Relaxed point defects in Cr5N6 (P63/mcm)

Each is one defect in a periodic cell, named by the atoms that it adds and removes. Nearby atoms may have rearranged, and its site needn't be the most stable one. Unless it was free, the lattice is the bulk crystal's, which may come from another functional.

One interstitial Si atom (Cr40N48Si, net moment 4 μB), relaxed in r2SCAN with the lattice free:
89
Lattice="4.7509 -8.2292 -0.0015 14.2531 -8.2289 -0.0021 -4.7513 16.46 9.9883" pbc="T T T"
Cr 11.893 -9.483 0.01
Cr 4.651 -2.691 -0.001
N 12.617 -11.077 1.116
N 5.62 -4.113 1.111
N 7.892 -5.425 1.167
N 15.005 -12.347 1.305
N 10.307 -9.635 1.298
N 15.088 -9.647 1.309
N 12.607 -8.236 1.317
N 5.566 -6.828 1.314
N 10.327 -6.789 1.307
N 12.682 -5.535 1.315
N 3.189 -2.675 1.319
N 3.112 0.002 1.312
Cr 15.87 -10.994 2.495
Cr 13.53 -9.562 2.486
Cr 11.028 -8.211 2.488
Cr 8.729 -6.871 2.456
Cr 13.468 -6.899 2.501
Cr 6.363 -5.485 2.499
Cr 11.098 -5.448 2.496
Cr 3.896 -4.102 2.483
Cr 8.706 -4.115 2.493
Cr 6.339 -2.771 2.484
Cr 3.977 -1.329 2.5
Cr 1.56 0.002 2.495
N 7.982 -2.677 3.634
N 3.205 2.69 3.642
N 0.709 4.1 3.632
N 15.08 -6.815 3.682
N 12.687 -5.538 3.68
N 10.242 -4.112 3.678
N 12.713 -2.699 3.688
N 5.578 -1.417 3.683
N 10.344 -1.404 3.684
N 3.111 0.008 3.671
N 7.839 0.003 3.676
N 5.565 1.441 3.677
Cr 14.241 -5.489 4.989
Cr 9.499 -2.739 4.976
Cr 7.126 -1.372 4.971
Cr 11.876 -1.374 4.988
Cr 2.369 1.377 4.986
Cr 7.112 1.375 4.995
Cr 4.739 2.732 4.99
Cr 0.005 5.46 4.982
N 13.546 -4.099 6.333
N 11.065 -2.68 6.324
N 8.696 -1.426 6.298
N 6.396 0.003 6.284
N 11.162 -0.01 6.293
N 3.923 1.421 6.29
N 8.685 1.42 6.289
N 1.539 2.678 6.294
N 6.275 2.677 6.34
N 4.014 4.136 6.282
N 1.58 5.536 6.284
N -0.809 6.804 6.292
Cr 12.712 -0.01 7.472
Cr 10.279 1.313 7.48
Cr 7.894 2.759 7.485
Cr 5.56 4.143 7.467
Cr 10.359 4.155 7.482
Cr 3.157 5.466 7.475
Cr 7.918 5.48 7.476
Cr 0.792 6.891 7.473
Cr 5.544 6.882 7.513
Cr 3.214 8.22 7.473
Cr 0.772 9.537 7.489
Cr -1.618 11.005 7.47
N 11.164 -0.005 8.661
N 11.047 2.693 8.651
N 3.998 4.122 8.654
N 1.566 5.545 8.659
N 3.934 6.809 8.659
N 8.689 6.823 8.663
N 1.655 8.212 8.653
N -0.827 9.638 8.655
N 3.935 9.629 8.672
N 6.377 5.433 8.802
N 8.594 4.12 8.851
N 1.623 11.039 8.86
Cr 11.888 1.379 9.977
Cr 9.612 2.697 9.958
Si 7.118 4.111 9.977
Cr 9.605 5.545 9.978
Cr 2.392 6.867 9.979
Cr 2.37 9.487 9.972
Cr -0.109 10.911 9.979
